Relaxed surfaces of RuNi2Ga2Zn (Amm2)

Miller indices refer to the conventional cell with roughly a = 3.1 Å, b = 4.0 Å, c = 12.1 Å. A slab's termination, or an adsorbate's site, needn't be the most stable one. Unless it was free, the lattice is the bulk crystal's, which may come from another functional.

A (113) slab (8 Ga, 8 Ni, 4 Ru and 4 Zn atoms), relaxed in RPBE with the first 12 atoms held:
24
Lattice="5.1467 0 0 0.332 7.2193 0 0 0 20.8894" pbc="T T F"
Ga 0.997 5.853 5.81
Ga 4.174 1.108 5.855
Zn 2.546 3.437 5.87
Ni 1.586 1.062 6.107
Ni 5.117 3.422 6.084
Ru 3.568 5.935 6.113
Ni 3.21 2.117 8.093
Zn 0.636 2.162 8.12
Ga 4.178 4.535 8.1
Ru 1.605 4.641 8.164
Ga 2.573 7.038 8.158
Ni 5.147 7.033 8.155
Ni 1.292 0.832 10.248
Zn 3.877 0.888 10.21
Ga 2.269 3.266 10.196
Ru 4.839 3.355 10.26
Ni 3.22 5.748 10.273
Ga 0.66 5.751 10.265
Ni 4.833 6.758 12.237
Ru 2.898 2.062 12.285
Ni 1.284 4.413 12.287
Ga 0.317 1.949 12.53
Ga 3.85 4.459 12.533
Zn 2.274 6.812 12.518

A (113) slab with H added as an adsorbate (8 Ga, 1 H, 8 Ni, 4 Ru and 4 Zn atoms), relaxed in RPBE with the first 12 atoms held:
25
Lattice="5.1467 0 0 0.332 7.2193 0 0 0 20.8894" pbc="T T F"
Ga 0.298 1.936 5.839
Ga 3.822 4.453 5.828
Zn 2.252 6.806 5.863
Ru 2.877 2.053 6.072
Ni 1.26 4.411 6.078
Ni 4.814 6.746 6.119
Zn 3.846 0.87 8.137
Ru 4.815 3.35 8.093
Ga 0.636 5.747 8.098
Ni 3.21 5.742 8.101
Ni 1.273 0.825 8.164
Ga 2.241 3.244 8.157
Zn 0.584 2.152 10.245
Ga 4.136 4.541 10.224
Ru 1.566 4.628 10.209
Ga 2.57 7.014 10.197
Ni 5.148 7.027 10.234
Ni 3.177 2.132 10.289
Ni 1.55 1.027 12.237
Ni 5.008 3.425 12.306
Ru 3.58 5.875 12.285
Ga 4.119 1.073 12.523
Zn 2.409 3.394 12.47
Ga 1.009 5.866 12.561
H 3.933 4.398 13.264

A (113) slab with H added as an adsorbate (8 Ga, 1 H, 8 Ni, 4 Ru and 4 Zn atoms), relaxed in RPBE with the first 12 atoms held:
25
Lattice="5.1467 0 0 0.332 7.2193 0 0 0 20.8894" pbc="T T F"
Ga 0.997 5.853 5.81
Ga 4.174 1.108 5.855
Zn 2.546 3.437 5.87
Ni 1.586 1.062 6.107
Ni 5.117 3.422 6.084
Ru 3.568 5.935 6.113
Ni 3.21 2.117 8.093
Zn 0.636 2.162 8.12
Ga 4.178 4.535 8.1
Ru 1.605 4.641 8.164
Ga 2.573 7.038 8.158
Ni 5.147 7.033 8.155
Zn 3.891 0.877 10.232
Ga 2.257 3.272 10.196
Ga 0.646 5.748 10.249
Ni 1.293 0.822 10.257
Ru 4.838 3.354 10.26
Ni 3.21 5.756 10.285
Ru 2.872 2.067 12.279
Ni 4.858 6.695 12.302
Ni 1.216 4.485 12.355
Ga 0.301 1.956 12.531
Ga 3.773 4.438 12.485
Zn 2.322 6.851 12.547
H 0.79 5.825 13.28

A (113) slab with H added as an adsorbate (8 Ga, 1 H, 8 Ni, 4 Ru and 4 Zn atoms), relaxed in RPBE with the first 12 atoms held:
25
Lattice="5.1467 0 0 0.332 7.2193 0 0 0 20.8894" pbc="T T F"
Ga 0.997 5.853 5.81
Ga 4.174 1.108 5.855
Zn 2.546 3.437 5.87
Ni 1.586 1.062 6.107
Ni 5.117 3.422 6.084
Ru 3.568 5.935 6.113
Ni 3.21 2.117 8.093
Zn 0.636 2.162 8.12
Ga 4.178 4.535 8.1
Ru 1.605 4.641 8.164
Ga 2.573 7.038 8.158
Ni 5.147 7.033 8.155
Zn 3.882 0.877 10.202
Ga 2.271 3.249 10.203
Ru 4.837 3.351 10.246
Ni 1.29 0.827 10.254
Ni 3.197 5.741 10.275
Ga 0.631 5.753 10.272
Ru 3.025 2.031 12.32
Ni 1.361 4.451 12.257
Ni 4.847 6.813 12.282
Ga 0.456 2.033 12.525
Ga 3.9 4.471 12.534
Zn 2.25 6.81 12.53
H 3.449 0.583 13.289

A (113) slab with CH3 added as an adsorbate (1 C, 8 Ga, 3 H, 8 Ni, 4 Ru and 4 Zn atoms), relaxed in RPBE with the first 12 atoms held:
28
Lattice="5.1467 0 0 0.332 7.2193 0 0 0 20.8894" pbc="T T F"
Ga 0.997 5.853 5.81
Ga 4.174 1.108 5.855
Zn 2.546 3.437 5.87
Ni 1.586 1.062 6.107
Ni 5.117 3.422 6.084
Ru 3.568 5.935 6.113
Ni 3.21 2.117 8.093
Zn 0.636 2.162 8.12
Ga 4.178 4.535 8.1
Ru 1.605 4.641 8.164
Ga 2.573 7.038 8.158
Ni 5.147 7.033 8.155
Ni 1.315 0.853 10.225
Zn 3.882 0.907 10.233
Ga 2.274 3.27 10.221
Ga 0.665 5.77 10.24
Ru 4.838 3.359 10.258
Ni 3.23 5.757 10.262
Ni 1.319 4.479 12.244
Ni 4.897 6.779 12.221
Ru 2.964 2.1 12.422
Ga 0.388 1.963 12.481
Ga 3.889 4.5 12.504
Zn 2.337 6.847 12.481
C 2.836 2.07 14.627
H 2.631 1.059 15.001
H 3.801 2.395 15.036
H 2.058 2.748 14.999

A (113) slab with CH3 added as an adsorbate (1 C, 8 Ga, 3 H, 8 Ni, 4 Ru and 4 Zn atoms), relaxed in RPBE with the first 12 atoms held:
28
Lattice="5.1467 0 0 0.332 7.2193 0 0 0 20.8894" pbc="T T F"
Ga 0.298 1.936 5.839
Ga 3.822 4.453 5.828
Zn 2.252 6.806 5.863
Ru 2.877 2.053 6.072
Ni 1.26 4.411 6.078
Ni 4.814 6.746 6.119
Zn 3.846 0.87 8.137
Ru 4.815 3.35 8.093
Ga 0.636 5.747 8.098
Ni 3.21 5.742 8.101
Ni 1.273 0.825 8.164
Ga 2.241 3.244 8.157
Zn 0.577 2.128 10.205
Ru 1.586 4.616 10.201
Ga 2.545 7.013 10.226
Ni 5.101 6.994 10.222
Ni 3.167 2.122 10.275
Ga 4.147 4.54 10.263
Ni 1.43 1.014 12.219
Ni 5.015 3.33 12.241
Ru 3.455 5.87 12.391
Ga 4.034 1.038 12.483
Zn 2.439 3.358 12.467
Ga 0.882 5.779 12.511
C 3.517 5.936 14.605
H 3.227 4.943 14.971
H 4.508 6.171 15.01
H 2.806 6.68 14.982

A (113) slab with CH3 added as an adsorbate (1 C, 8 Ga, 3 H, 8 Ni, 4 Ru and 4 Zn atoms), relaxed in RPBE with the first 12 atoms held:
28
Lattice="5.1467 0 0 0.332 7.2193 0 0 0 20.8894" pbc="T T F"
Ga 0.997 5.853 5.81
Ga 4.174 1.108 5.855
Zn 2.546 3.437 5.87
Ni 1.586 1.062 6.107
Ni 5.117 3.422 6.084
Ru 3.568 5.935 6.113
Ni 3.21 2.117 8.093
Zn 0.636 2.162 8.12
Ga 4.178 4.535 8.1
Ru 1.605 4.641 8.164
Ga 2.573 7.038 8.158
Ni 5.147 7.033 8.155
Ni 1.292 0.838 10.209
Zn 3.88 0.863 10.24
Ga 2.273 3.243 10.231
Ru 4.823 3.349 10.234
Ni 3.201 5.724 10.248
Ga 0.608 5.762 10.285
Ni 1.401 4.501 12.244
Ru 3.158 2.042 12.411
Ga 0.602 2.111 12.389
Zn 2.276 6.841 12.371
Ni 4.843 6.902 12.426
Ga 3.95 4.509 12.52
C 3.833 0.547 14.168
H 3.304 1.571 14.3
H 3.508 7.07 14.706
H 4.754 0.669 14.752
